Relaxed structures from a DFT study of an O vacancy near the interface of amorphous SiO2 on amorphous InGaZnO4 (model 2)

They can include metastable forms and reference structures, such as a clean host or a free molecule. Learned potentials proposed many of the starting structures, and made any amorphous part.

A periodic cell (Ga20In20O149Si35Zn20, charge +1, net moment 1 μB), relaxed in r2SCAN:
244
Lattice="11 0 0 0 11 0 0 0 26.7144" pbc="T T T"
In 8.404 5.812 0.107
In 0.034 9.041 0.062
O 3.52 9.079 0.083
Zn 9.057 1.137 0.239
O 7.037 1.442 0.166
O 7.273 3.963 0.518
Zn 10.72 3.53 0.615
O 6.731 6.956 0.777
O 6.838 9.556 0.966
O 9.795 10.532 1.004
Ga 2.592 10.534 1.107
Zn 2.684 7.574 1.233
O 9.767 7.782 1.263
Zn 6.093 0.342 1.416
Zn 2.36 2.548 1.741
O 3.97 6.249 1.671
O 4.267 0.006 1.823
O 9.55 2.401 1.781
O 1.485 9.172 1.793
O 1.023 4.065 2.015
O 1.646 0.845 2.149
O 9.08 5.314 2.092
In 8.537 9.188 2.281
Zn 10.707 6.522 2.36
Zn 10.584 0.719 2.45
In 7.891 3.41 2.572
In 5.724 6.64 2.607
O 3.6 3.344 2.893
O 1.49 6.823 2.913
O 6.573 1.864 3.2
In 2.844 5.235 3.172
O 7.485 7.609 3.468
Ga 4.531 10.212 3.492
O 8.923 10.796 3.535
O 6.745 5.021 3.628
Ga 1.618 8.565 3.633
O 3.519 8.706 3.71
O 6.345 10.165 3.743
In 0.055 3.599 3.797
Ga 8.49 5.946 3.846
Zn 4.804 2.355 3.991
O 0.154 1.62 4.229
Zn 1.908 0.81 4.283
Ga 7.342 0.63 4.441
O 9.126 4.038 4.388
O 4.435 6.231 4.408
O 10.076 6.698 4.412
O 3.849 0.605 4.496
O 0.904 9.993 4.601
Zn 10.071 0.084 5.143
O 1.55 4.619 5.05
Zn 6.88 8.649 5.117
Ga 5.717 5.111 5.324
Ga 3.705 7.688 5.456
O 1.777 7.755 5.536
O 8.617 1.347 5.62
O 4.559 3.603 5.559
O 5.022 8.994 5.949
Ga 2.761 3.594 6.117
In 0.236 6.318 6.127
O 6.636 6.707 6.108
O 8.295 9.565 6.09
O 6.171 0.952 6.192
O 2.338 1.782 6.261
In 9.026 3.236 6.415
O 7.026 4.2 6.398
In 4.3 0.053 6.512
Ga 1.074 9.462 6.453
O 10.97 10.957 6.913
O 3.973 6.648 7.019
O 9.534 5.293 7.102
O 2.679 9.865 7.246
Zn 7.86 0.376 7.279
Zn 6.143 2.664 7.264
Ga 7.719 5.775 7.314
Ga 0.876 1.469 7.407
O 10.881 3.01 7.407
O 10.852 8.301 7.428
Zn 5.56 7.727 7.486
Ga 9.032 8.822 7.57
O 2.807 4.096 7.874
O 8.033 2.248 8.119
O 1.054 6.072 8.172
O 8.182 7.384 8.339
Ga 2.959 5.934 8.352
O 4.415 0.602 8.57
Zn 10.998 4.481 8.681
O 8.358 10.11 8.774
Zn 3.328 2.488 8.852
O 5.392 3.043 8.994
O 5.402 8.726 9.042
O 1.655 1.415 9.076
O 7.175 5.223 9.057
Ga 0.646 7.8 9.214
In 3.519 9.697 9.161
O 2.559 7.728 9.526
Ga 8.584 2.683 9.802
O 4.154 5.737 9.797
Ga 8.694 6.16 9.805
Ga 5.637 4.626 9.911
O 0.492 9.561 10.013
Zn 9.821 10.556 10.006
O 9.475 4.368 10.136
O 9.946 1.491 10.157
O 10.309 7.055 10.219
In 7.016 8.94 10.292
In 5.256 1.321 10.422
Ga 0.679 1.974 10.507
O 3.67 2.623 10.831
O 1.023 3.797 10.813
O 3.482 10.584 11.045
O 7.337 2.145 11.09
Ga 3.686 7.068 11.112
O 7.862 7.113 11.166
O 6.085 10.613 11.315
O 8.72 9.732 11.512
Ga 2.72 3.895 11.644
O 5.887 4.727 11.744
In 1.555 10.103 11.724
Zn 10.559 4.66 11.898
O 5.286 7.852 11.858
O 0.901 1.09 12.091
O 2.965 5.668 12.215
In 9.642 7.937 12.232
O 2.691 8.254 12.254
In 7.64 0.398 12.423
Zn 6.912 3.379 12.663
In 4.389 9.638 12.745
O 10.753 6.287 12.836
In 6.672 6.404 12.759
Zn 1.449 7.021 13.123
O 0.283 9.055 13.278
O 2.586 3.394 13.419
O 6.186 1.819 13.48
O 8.071 4.735 13.513
O 10.339 3.47 13.611
O 8.995 0.757 13.835
O 8.14 7.585 13.82
O 2.432 10.469 13.789
In 0.938 2.09 13.883
In 3.464 5.059 14.233
O 5.588 10.458 14.199
O 5.268 6.202 14.411
Si 1.121 9.836 14.465
Si 9.166 4.109 14.563
Si 5.617 0.977 14.754
O 0.16 0.053 14.993
O 2.147 6.474 15.027
Si 9.517 0.003 15.131
O 4.165 1.534 15.236
Si 8.14 8.128 15.34
O 8.91 9.533 15.315
O 8.287 3.049 15.429
O 3.998 8.206 15.63
O 1.631 2.431 15.739
O 9.834 5.04 15.741
Si 5.281 7.217 15.709
O 1.409 8.887 15.737
O 6.58 8.134 15.806
O 6.607 1.145 16.047
Si 2.483 7.724 16.012
Si 3.159 2.4 16.13
O 3.846 3.984 16.156
O 9.203 0.814 16.488
Si 7.987 1.873 16.486
O 8.876 7.283 16.492
O 5.085 6.207 16.965
Si 9.354 5.861 17.055
Si 4.625 4.732 17.424
O 2.466 7.409 17.589
O 3.186 1.949 17.677
O 8.153 5.107 17.84
O 5.876 3.855 17.867
O 7.976 2.447 18.003
O 10.473 6.164 18.191
O 0.825 0.722 18.496
Si 7.373 3.856 18.486
O 3.627 4.828 18.669
Si 2.07 1.767 18.813
Si 2.505 7.881 19.127
O 1.422 3.164 19.295
O 2.924 9.438 19.297
O 9.935 9.768 19.373
Si 10.96 0.017 19.675
Si 10.801 6.546 19.73
O 1.061 7.555 19.762
O 2.97 1.065 19.986
O 3.584 7.062 19.994
O 7.367 3.943 20.101
Si 3.784 5.473 20.152
O 10.025 1.128 20.424
Si 2.669 10.552 20.442
O 0.119 5.151 20.513
O 9.632 7.423 20.496
Si 1.262 4.002 20.673
Si 9.268 8.989 20.666
O 5.247 5.307 20.752
O 1.083 10.493 20.77
O 2.653 4.754 21.049
O 7.631 9.12 21.004
Si 6.512 4.522 21.35
O 3.652 10.278 21.711
Si 9.435 0.644 21.848
O 0.986 2.881 21.807
O 7.789 0.639 21.922
O 9.744 9.997 21.923
O 5.926 3.3 22.237
O 7.365 5.538 22.241
Si 7.321 10.118 22.262
O 10.051 1.55 23.012
Si 4.542 10.618 22.974
O 5.068 1.081 23.245
Si 0.485 2.305 23.219
O 9.651 5.095 23.401
O 8.754 7.502 23.368
Si 8.266 5.943 23.524
Si 5.407 2.655 23.595
O 7.717 9.787 23.78
O 1.425 1.251 24.031
O 3.999 3.252 24.164
O 0.471 3.524 24.25
O 4.03 9.853 24.249
O 0.984 6.032 24.262
Si 8.833 8.719 24.434
Si 10.797 4.953 24.511
O 6.54 2.8 24.74
O 3.282 7.353 24.755
O 10.267 9.266 24.837
O 7.57 5.681 24.924
Si 2.119 6.382 25.362
Si 4.059 8.643 25.364
O 5.635 8.349 25.483
Si 1.238 1.283 25.669
Si 3.515 3.503 25.7
O 2.835 4.96 25.839
O 8.165 8.237 25.837
O 10.249 4.956 26.055
O 10.815 1.843 26.192
O 2.413 2.377 26.249
O 1.58 10.819 26.247
Si 6.427 2.889 26.373
O 4.819 3.169 26.636
O 1.363 7.165 26.554
Si 6.755 8.327 26.626

A periodic cell (Ga20In20O149Si35Zn20, charge +2), relaxed in HSE06:
244
Lattice="11 0 0 0 11 0 0 0 26.7144" pbc="T T T"
O 6.918 1.426 0.139
In 8.344 5.778 0.115
In 10.919 9.007 0.091
Zn 8.974 1.124 0.215
O 3.446 9.044 0.219
O 7.238 3.922 0.516
Zn 10.667 3.531 0.711
O 6.569 6.902 0.655
O 6.782 9.485 0.888
O 9.712 10.522 0.956
Zn 5.877 0.178 1.089
O 9.635 7.768 1.249
Ga 2.497 10.512 1.18
Zn 2.583 7.545 1.28
O 9.464 2.353 1.708
O 3.907 6.25 1.727
O 4.184 0.031 1.846
O 1.343 9.188 1.829
Zn 2.312 2.558 1.912
O 1.563 0.861 2.129
O 0.957 4.049 2.102
O 9.027 5.301 2.067
In 8.438 9.215 2.264
Zn 10.64 6.574 2.384
Zn 10.511 0.727 2.47
In 7.873 3.406 2.588
In 5.688 6.631 2.579
O 1.442 6.849 2.932
O 3.552 3.388 3.004
In 2.819 5.284 3.253
O 6.575 1.983 3.352
O 7.43 7.617 3.417
Ga 4.52 10.259 3.524
O 8.907 10.797 3.513
O 6.719 5.056 3.634
Ga 1.581 8.597 3.671
O 3.474 8.765 3.72
O 6.332 10.189 3.745
Ga 8.445 5.952 3.832
In 0.069 3.633 3.929
Zn 4.799 2.4 4.071
O 0.116 1.641 4.225
Ga 7.328 0.657 4.439
Zn 1.866 0.837 4.397
O 9.107 4.041 4.372
O 4.422 6.277 4.426
O 10.03 6.693 4.404
O 3.827 0.629 4.543
O 0.877 10.023 4.646
O 1.54 4.679 5.102
Zn 6.872 8.666 5.111
Zn 10.039 0.067 5.168
Ga 5.707 5.155 5.341
Ga 3.683 7.726 5.468
O 1.752 7.787 5.539
O 8.602 1.339 5.635
O 4.546 3.668 5.623
O 5.012 9.015 5.943
In 0.202 6.389 6.141
O 6.627 6.729 6.125
O 8.311 9.557 6.076
O 6.159 0.968 6.235
Ga 2.753 3.648 6.172
O 2.281 1.852 6.262
In 8.976 3.243 6.405
O 7.022 4.231 6.408
In 4.321 0.047 6.547
Ga 1.069 9.507 6.498
O 10.975 10.997 6.942
O 3.934 6.694 7.037
O 9.523 5.322 7.072
Zn 7.846 0.4 7.3
Zn 6.128 2.7 7.286
Ga 7.715 5.799 7.329
O 2.689 9.877 7.267
Ga 0.846 1.523 7.435
O 10.833 3.045 7.373
O 10.845 8.337 7.442
Zn 5.534 7.746 7.492
Ga 9.019 8.839 7.577
O 2.785 4.141 7.922
O 8.027 2.28 8.133
O 1.03 6.114 8.174
O 8.191 7.396 8.346
Ga 2.939 5.98 8.384
O 4.39 0.627 8.592
Zn 10.921 4.541 8.613
O 8.354 10.125 8.773
Zn 3.307 2.538 8.914
O 5.384 3.077 9.019
O 5.412 8.768 9.037
O 1.624 1.496 9.098
O 7.171 5.256 9.07
Ga 0.636 7.824 9.242
In 3.527 9.707 9.182
O 2.546 7.74 9.55
Ga 8.597 2.703 9.812
O 4.157 5.774 9.816
Ga 8.683 6.189 9.827
Ga 5.635 4.662 9.93
O 0.49 9.579 10.043
Zn 9.817 10.572 10.011
O 9.485 4.394 10.128
O 9.947 1.509 10.183
O 10.293 7.087 10.239
In 7.005 8.963 10.304
In 5.272 1.352 10.41
Ga 0.67 1.999 10.563
O 3.704 2.644 10.883
O 1.044 3.791 10.925
O 7.351 2.158 11.096
Ga 3.68 7.077 11.146
O 3.463 10.573 11.053
O 7.856 7.143 11.187
O 6.084 10.646 11.291
O 8.709 9.738 11.511
Ga 2.741 3.893 11.717
In 1.551 10.116 11.746
O 5.922 4.761 11.757
Zn 10.582 4.677 11.93
O 5.283 7.872 11.863
O 0.908 1.1 12.135
In 9.639 7.955 12.246
O 2.99 5.676 12.259
O 2.69 8.264 12.281
In 7.637 0.405 12.41
Zn 6.91 3.389 12.671
In 4.38 9.648 12.733
O 10.76 6.318 12.844
In 6.676 6.431 12.773
Zn 1.441 7.063 13.184
O 0.298 9.064 13.307
O 6.234 1.809 13.489
O 2.628 3.432 13.5
O 10.346 3.411 13.617
O 8.075 4.689 13.583
O 2.433 10.495 13.797
O 8.886 0.575 13.933
In 0.992 2.106 13.924
O 8.166 7.565 13.852
O 5.573 10.455 14.17
In 3.479 5.129 14.272
O 5.287 6.267 14.422
Si 1.133 9.865 14.48
Si 9.184 4.035 14.585
Si 5.642 0.958 14.738
O 0.16 0.071 15.006
O 2.19 6.535 15.108
O 4.208 1.557 15.213
Si 9.53 10.89 15.195
Si 8.182 8.05 15.39
O 8.358 2.962 15.485
O 9.101 9.364 15.456
O 4.04 8.284 15.628
O 9.894 4.956 15.744
Si 5.316 7.293 15.707
O 1.7 2.444 15.78
O 6.617 8.203 15.811
O 1.439 8.942 15.766
O 6.611 1.084 16.047
Si 3.241 2.438 16.118
Si 2.539 7.812 16.052
O 3.933 4.017 16.153
Si 7.994 1.774 16.503
O 9.188 0.689 16.555
O 8.745 7.087 16.55
O 5.113 6.281 16.959
Si 9.454 5.75 17.072
Si 4.745 4.779 17.39
O 2.574 7.598 17.647
O 3.304 1.986 17.673
O 6.056 3.965 17.751
O 7.951 2.31 18.032
O 8.468 4.922 18.056
O 10.681 6.194 18.053
O 0.828 0.871 18.282
Si 7.461 3.756 18.52
Si 2.108 1.836 18.718
O 3.794 4.827 18.674
O 9.855 9.905 19.043
O 1.478 3.244 19.201
Si 2.626 7.948 19.208
Si 10.873 0.16 19.354
Si 10.928 6.548 19.603
O 2.998 9.48 19.575
O 1.179 7.541 19.797
O 2.85 1.106 19.971
O 3.743 7.096 19.977
O 7.295 3.74 20.127
Si 3.91 5.511 20.135
O 9.97 1.246 20.199
O 9.689 7.472 20.203
Si 9.27 9.002 20.252
O 0.167 5.17 20.445
O 0.848 10.553 20.514
Si 2.463 10.654 20.529
Si 1.361 4.074 20.578
O 7.689 9.163 20.738
O 5.33 5.314 20.811
O 2.716 4.843 20.986
Si 6.493 4.372 21.379
Si 9.585 0.769 21.669
O 1.18 2.921 21.724
O 9.671 10 21.681
O 7.981 0.66 21.973
Si 7.961 10.032 22.092
O 2.924 10.595 22.068
O 5.773 3.204 22.246
O 7.454 5.288 22.261
O 10.428 1.397 22.862
Si 0.757 2.296 23.112
O 4.512 1.23 23.427
O 9.715 4.827 23.415
O 8.87 7.268 23.36
Si 3.253 0.243 23.484
Si 8.35 5.72 23.525
Si 5.179 2.709 23.644
O 7.775 9.553 23.573
O 1.812 1.2 23.958
O 0.669 3.408 24.232
O 3.91 3.556 24.228
O 0.962 5.958 24.279
Si 8.821 8.52 24.384
Si 10.857 4.8 24.537
O 3.539 10.081 24.511
O 6.365 2.763 24.743
O 3.152 7.452 24.786
O 10.209 9.131 24.834
O 7.637 5.521 24.921
Si 2.027 6.445 25.396
O 5.474 8.548 25.421
Si 3.869 8.768 25.419
O 8.012 8.125 25.721
Si 1.27 1.345 25.787
Si 3.466 3.66 25.785
O 10.268 4.836 26.046
O 2.753 5.081 25.993
O 10.79 1.827 26.069
O 2.393 2.462 26.261
O 1.589 10.867 26.255
Si 6.34 2.895 26.377
Si 6.618 8.282 26.525
O 1.239 7.222 26.563
O 4.757 3.252 26.688

A periodic cell (Ga20In20O149Si35Zn20, charge +1, net moment 1 μB), relaxed in HSE06:
244
Lattice="11 0 0 0 11 0 0 0 26.7144" pbc="T T T"
In 10.911 9.01 0.044
In 8.382 5.811 0.087
Zn 8.999 1.131 0.197
O 6.94 1.451 0.151
O 3.459 9.035 0.221
O 7.254 3.95 0.522
O 6.603 6.923 0.64
Zn 10.693 3.52 0.676
O 6.803 9.497 0.862
Zn 5.874 0.171 1.022
O 9.729 10.531 0.956
O 9.648 7.776 1.236
Ga 2.504 10.507 1.172
Zn 2.584 7.542 1.262
O 9.485 2.363 1.706
O 3.921 6.256 1.718
O 4.2 0.036 1.824
O 1.346 9.186 1.821
Zn 2.331 2.56 1.865
O 0.977 4.048 2.079
O 9.047 5.319 2.059
O 1.594 0.857 2.158
In 8.45 9.228 2.24
Zn 10.658 6.584 2.363
Zn 10.528 0.731 2.456
In 5.709 6.643 2.549
In 7.891 3.421 2.57
O 1.456 6.848 2.927
O 3.552 3.381 2.999
In 2.835 5.283 3.238
O 6.595 2.009 3.363
O 7.442 7.634 3.406
Ga 4.534 10.273 3.504
O 8.916 10.802 3.509
O 6.733 5.073 3.621
Ga 1.591 8.604 3.655
O 3.484 8.78 3.714
O 6.342 10.199 3.745
Ga 8.461 5.969 3.813
In 0.078 3.635 3.896
Zn 4.812 2.408 4.061
O 0.122 1.648 4.224
Ga 7.345 0.666 4.421
Zn 1.88 0.842 4.356
O 9.124 4.053 4.364
O 4.433 6.287 4.413
O 10.04 6.712 4.398
O 3.841 0.637 4.531
O 0.887 10.027 4.637
O 1.544 4.682 5.09
Zn 6.88 8.677 5.099
Zn 10.053 0.079 5.157
Ga 5.72 5.166 5.322
Ga 3.693 7.733 5.455
O 1.761 7.794 5.531
O 8.609 1.343 5.633
O 4.556 3.681 5.611
O 5.019 9.022 5.942
In 0.213 6.39 6.126
O 6.633 6.738 6.116
O 8.313 9.566 6.075
O 6.161 0.978 6.236
Ga 2.761 3.655 6.157
O 2.297 1.857 6.254
In 8.987 3.248 6.39
O 7.033 4.239 6.393
In 4.323 0.057 6.538
Ga 1.078 9.511 6.486
O 10.983 0.001 6.932
O 3.937 6.706 7.03
O 9.532 5.327 7.065
Zn 7.846 0.405 7.292
Zn 6.136 2.712 7.273
Ga 7.723 5.806 7.315
O 2.694 9.886 7.264
Ga 0.856 1.528 7.419
O 10.84 3.048 7.367
O 10.852 8.344 7.436
Zn 5.54 7.753 7.483
Ga 9.027 8.848 7.573
O 2.795 4.149 7.909
O 8.031 2.289 8.126
O 1.033 6.117 8.165
O 8.199 7.401 8.335
Ga 2.942 5.988 8.376
O 4.396 0.631 8.591
Zn 10.917 4.547 8.605
O 8.354 10.13 8.77
Zn 3.312 2.543 8.9
O 5.388 3.087 9.006
O 5.414 8.766 9.035
O 1.63 1.5 9.085
O 7.169 5.268 9.055
Ga 0.634 7.829 9.234
In 3.533 9.712 9.179
O 2.543 7.747 9.545
Ga 8.595 2.705 9.808
O 4.154 5.78 9.813
Ga 8.68 6.195 9.819
Ga 5.637 4.672 9.919
O 0.478 9.581 10.041
Zn 9.806 10.58 10.021
O 9.48 4.399 10.122
O 9.95 1.516 10.169
O 10.291 7.09 10.23
In 7.004 8.97 10.302
In 5.282 1.369 10.401
Ga 0.674 2 10.549
O 3.705 2.651 10.868
O 1.041 3.793 10.915
O 7.35 2.161 11.095
Ga 3.674 7.076 11.15
O 3.454 10.565 11.054
O 7.848 7.146 11.178
O 6.075 10.653 11.28
O 8.697 9.741 11.514
Ga 2.74 3.897 11.708
O 5.933 4.764 11.742
In 1.542 10.11 11.743
Zn 10.576 4.678 11.927
O 5.275 7.877 11.868
O 0.906 1.098 12.12
In 9.632 7.957 12.245
O 2.992 5.673 12.261
O 2.68 8.257 12.28
In 7.604 0.401 12.432
Zn 6.923 3.399 12.673
In 4.364 9.647 12.744
O 10.757 6.322 12.834
In 6.669 6.433 12.773
Zn 1.438 7.06 13.199
O 0.294 9.062 13.302
O 6.207 1.833 13.487
O 2.617 3.423 13.482
O 10.34 3.437 13.619
O 8.077 4.711 13.58
O 8.153 7.571 13.837
O 2.432 10.484 13.792
O 8.916 0.613 13.893
In 0.968 2.109 13.906
O 5.586 10.476 14.151
In 3.462 5.107 14.286
O 5.276 6.242 14.415
Si 1.129 9.859 14.48
Si 9.181 4.06 14.597
Si 5.624 0.978 14.741
O 0.157 0.068 14.994
O 2.179 6.525 15.113
O 4.18 1.542 15.219
Si 9.523 10.912 15.171
Si 8.171 8.06 15.378
O 9.058 9.396 15.403
O 8.34 2.978 15.467
O 4.034 8.263 15.614
Si 5.304 7.264 15.706
O 1.668 2.449 15.753
O 9.886 4.968 15.766
O 6.604 8.175 15.8
O 1.438 8.932 15.759
O 6.601 1.108 16.039
Si 3.2 2.418 16.127
Si 2.535 7.801 16.064
O 3.903 3.994 16.16
O 9.178 0.71 16.523
Si 7.989 1.795 16.499
O 8.775 7.12 16.525
O 5.089 6.249 16.951
Si 9.44 5.779 17.095
Si 4.715 4.751 17.404
O 3.23 1.95 17.666
O 2.584 7.596 17.654
O 6.021 3.931 17.762
O 7.961 2.334 18.021
O 8.397 4.959 18.021
O 10.633 6.207 18.111
O 0.774 0.833 18.357
Si 7.443 3.766 18.52
Si 2.055 1.796 18.747
O 3.76 4.798 18.679
O 1.45 3.22 19.215
Si 2.632 7.934 19.227
O 9.855 9.835 19.166
Si 10.867 0.081 19.477
O 3.098 9.446 19.581
Si 10.895 6.576 19.67
O 1.181 7.542 19.798
O 2.884 1.096 19.963
O 3.719 7.043 19.994
O 7.298 3.756 20.124
Si 3.878 5.461 20.154
O 9.692 7.459 20.332
O 10.011 1.147 20.368
O 0.164 5.17 20.468
Si 9.287 9.018 20.492
O 0.958 10.469 20.517
Si 2.543 10.629 20.523
Si 1.32 4.04 20.596
O 5.305 5.269 20.816
O 7.693 9.176 20.826
O 2.699 4.775 21.008
Si 6.497 4.366 21.385
O 1.113 2.881 21.732
Si 9.555 0.527 21.8
O 9.872 9.907 21.769
O 7.95 0.614 21.986
Si 7.239 10.117 22.121
O 3.018 10.608 22.064
O 5.793 3.187 22.254
O 7.436 5.3 22.269
O 10.387 1.301 22.966
Si 0.676 2.239 23.11
O 8.873 7.289 23.348
O 9.713 4.848 23.404
Si 3.277 0.243 23.492
O 4.523 1.245 23.506
Si 8.353 5.754 23.514
O 7.769 9.612 23.576
Si 5.204 2.721 23.658
O 1.815 1.189 23.971
O 0.639 3.376 24.224
O 3.944 3.593 24.236
O 0.986 5.928 24.27
Si 8.816 8.596 24.306
Si 10.859 4.786 24.514
O 3.535 10.075 24.525
O 6.391 2.791 24.756
O 3.163 7.44 24.792
O 10.219 9.157 24.815
O 7.645 5.532 24.915
Si 2.032 6.433 25.39
O 5.483 8.547 25.414
Si 3.879 8.761 25.416
O 8.048 8.146 25.688
Si 1.297 1.344 25.752
Si 3.486 3.668 25.786
O 10.28 4.838 26.033
O 2.759 5.079 26.013
O 10.824 1.827 26.096
O 2.419 2.46 26.259
O 1.602 10.874 26.264
Si 6.361 2.919 26.383
Si 6.658 8.294 26.485
O 1.239 7.216 26.552
O 4.774 3.263 26.701

A periodic cell (Ga20In20O149Si35Zn20), relaxed in HSE06:
244
Lattice="11 0 0 0 11 0 0 0 26.7144" pbc="T T T"
In 8.346 5.649 0.026
O 6.965 1.372 0.103
In 0.025 9.058 0.073
Zn 9.031 1.151 0.196
O 7.258 3.856 0.499
Zn 10.72 3.528 0.618
O 6.761 6.823 0.77
Zn 5.895 0.059 0.9
O 6.833 9.399 0.916
O 9.772 10.568 0.986
Ga 2.585 10.565 1.065
Zn 2.751 7.634 1.159
O 9.849 7.899 1.387
O 9.509 2.403 1.737
Zn 2.35 2.604 1.726
O 4.008 6.324 1.7
O 4.262 0.013 1.785
O 1.55 9.187 1.768
O 0.99 4.097 2.029
O 9.066 5.333 2.046
O 1.665 0.879 2.131
Zn 10.744 6.527 2.335
In 8.543 9.245 2.278
Zn 10.576 0.773 2.417
In 7.914 3.431 2.588
In 5.763 6.681 2.617
O 3.546 3.394 2.941
O 1.522 6.855 2.926
In 2.881 5.308 3.179
O 6.613 2.039 3.391
O 7.497 7.656 3.463
Ga 4.575 10.288 3.478
O 8.937 10.84 3.532
O 6.775 5.083 3.644
Ga 1.668 8.603 3.607
O 3.557 8.781 3.735
In 0.104 3.646 3.842
Ga 8.514 5.988 3.796
O 6.367 10.208 3.778
Zn 4.811 2.432 4.01
Zn 1.923 0.827 4.242
O 0.175 1.661 4.206
Ga 7.366 0.683 4.421
O 9.162 4.054 4.37
O 4.458 6.285 4.42
O 10.099 6.684 4.403
O 3.868 0.653 4.495
O 0.936 10.016 4.583
Zn 10.096 0.13 5.13
O 1.56 4.672 5.083
Zn 6.889 8.698 5.124
Ga 5.747 5.159 5.327
Ga 3.725 7.74 5.465
O 1.796 7.8 5.539
O 8.623 1.353 5.646
O 4.569 3.683 5.581
O 5.037 9.031 5.985
Ga 2.78 3.651 6.137
In 0.26 6.365 6.109
O 6.637 6.733 6.138
O 8.312 9.581 6.108
O 6.166 0.979 6.257
O 2.361 1.842 6.274
In 9.014 3.253 6.387
O 7.05 4.231 6.405
Ga 1.104 9.498 6.44
In 4.308 0.089 6.521
O 0.014 10.995 6.889
O 3.953 6.706 7.04
O 9.547 5.319 7.085
Zn 7.854 0.392 7.283
Zn 6.16 2.702 7.281
Ga 7.737 5.801 7.319
O 2.697 9.905 7.26
Ga 0.89 1.515 7.394
O 10.864 3.032 7.371
O 10.872 8.348 7.433
Zn 5.556 7.754 7.503
Ga 9.05 8.846 7.579
O 2.816 4.145 7.894
O 8.045 2.285 8.132
O 1.042 6.109 8.166
O 8.212 7.401 8.336
Ga 2.947 5.98 8.367
O 4.402 0.628 8.6
Zn 10.914 4.543 8.598
O 8.363 10.123 8.787
Zn 3.315 2.53 8.876
O 5.396 3.084 9.011
O 1.632 1.482 9.079
O 7.162 5.278 9.061
O 5.41 8.747 9.071
Ga 0.633 7.834 9.222
In 3.535 9.715 9.171
O 2.541 7.755 9.541
Ga 8.585 2.708 9.815
O 4.143 5.776 9.816
Ga 8.676 6.205 9.821
Ga 5.631 4.672 9.916
O 0.471 9.586 10.038
Zn 9.804 10.585 10.037
O 9.467 4.403 10.126
O 9.938 1.519 10.187
O 10.29 7.098 10.229
In 7.018 8.993 10.298
In 5.273 1.367 10.408
Ga 0.67 1.992 10.531
O 3.689 2.647 10.852
O 1.021 3.787 10.902
O 7.338 2.17 11.107
Ga 3.657 7.075 11.146
O 3.45 10.555 11.06
O 7.832 7.156 11.176
O 6.072 10.657 11.302
O 8.69 9.756 11.533
Ga 2.72 3.89 11.688
O 5.907 4.762 11.743
In 1.533 10.099 11.741
Zn 10.548 4.673 11.913
O 5.244 7.867 11.901
O 0.898 1.091 12.107
O 2.967 5.661 12.25
In 9.61 7.959 12.248
O 2.651 8.248 12.273
In 7.598 0.42 12.445
Zn 6.894 3.401 12.684
O 10.718 6.313 12.829
In 6.641 6.434 12.772
In 4.346 9.643 12.758
Zn 1.416 7.025 13.16
O 0.256 9.061 13.287
O 6.16 1.837 13.498
O 2.591 3.396 13.458
O 10.317 3.472 13.629
O 8.05 4.737 13.559
O 8.105 7.595 13.829
O 2.402 10.458 13.8
O 8.948 0.713 13.861
In 0.921 2.108 13.884
O 5.545 10.481 14.185
In 3.437 5.064 14.276
O 5.242 6.196 14.429
Si 1.091 9.835 14.477
Si 9.147 4.099 14.594
Si 5.583 0.989 14.763
O 0.127 0.042 15.004
O 2.122 6.477 15.046
Si 9.488 10.975 15.155
O 4.14 1.543 15.258
O 8.901 9.499 15.346
O 8.282 3.02 15.443
Si 8.109 8.11 15.359
O 1.599 2.416 15.735
Si 5.253 7.206 15.73
O 3.973 8.194 15.65
O 1.387 8.881 15.739
O 9.819 5.016 15.774
O 6.548 8.126 15.816
O 6.581 1.133 16.046
Si 2.458 7.724 16.037
Si 3.117 2.388 16.156
O 3.792 3.977 16.187
O 9.165 0.782 16.506
Si 7.961 1.849 16.499
O 8.826 7.24 16.493
O 5.052 6.19 16.974
Si 9.325 5.838 17.084
Si 4.595 4.718 17.444
O 2.433 7.403 17.603
O 3.124 1.914 17.686
O 5.853 3.834 17.833
O 8.128 5.073 17.851
O 7.939 2.422 18.009
O 10.428 6.167 18.217
Si 7.334 3.829 18.488
O 0.783 0.698 18.574
O 3.624 4.816 18.701
Si 2.037 1.728 18.858
Si 2.474 7.886 19.144
O 1.416 3.148 19.312
O 2.892 9.435 19.285
O 9.93 9.736 19.454
Si 10.767 6.547 19.759
O 1.038 7.536 19.77
Si 10.957 10.973 19.779
O 2.97 1.046 20
O 3.555 7.058 19.998
O 7.298 3.915 20.091
Si 3.757 5.476 20.179
O 10.017 1.074 20.524
O 0.096 5.137 20.509
O 9.614 7.406 20.54
Si 2.709 10.528 20.484
Si 1.236 3.992 20.681
O 5.217 5.324 20.782
Si 9.243 8.976 20.762
O 1.124 10.469 20.826
O 2.62 4.755 21.061
O 7.635 9.11 21.096
Si 6.474 4.506 21.353
O 3.742 10.228 21.665
O 0.948 2.88 21.813
Si 9.411 0.56 21.941
O 7.792 0.567 22.021
O 9.816 9.944 21.989
O 5.883 3.301 22.236
O 7.382 5.512 22.194
Si 7.118 10.088 22.347
Si 4.821 10.513 22.836
O 10.042 1.519 23.069
O 4.952 1.081 23.226
Si 0.464 2.287 23.221
O 9.644 5.024 23.393
O 8.806 7.427 23.377
Si 8.27 5.892 23.487
Si 5.336 2.602 23.561
O 7.75 9.708 23.817
O 1.421 1.253 24.033
O 3.969 3.288 24.148
O 4.196 9.79 24.141
O 0.49 3.514 24.251
O 0.96 6.031 24.267
Si 8.854 8.664 24.421
Si 10.794 4.93 24.496
O 6.472 2.759 24.716
O 3.255 7.36 24.715
O 7.53 5.594 24.858
O 10.277 9.206 24.872
Si 2.11 6.398 25.344
Si 4.102 8.639 25.263
O 5.638 8.181 25.479
Si 1.227 1.304 25.655
Si 3.492 3.521 25.672
O 2.829 4.982 25.84
O 8.213 8.089 25.829
O 10.237 4.94 26.038
O 10.807 1.857 26.187
O 2.39 2.405 26.249
O 1.556 10.845 26.247
Si 6.37 2.834 26.335
O 4.78 3.161 26.626
O 1.382 7.177 26.553
Si 6.787 8.159 26.575
O 3.578 9.14 26.697
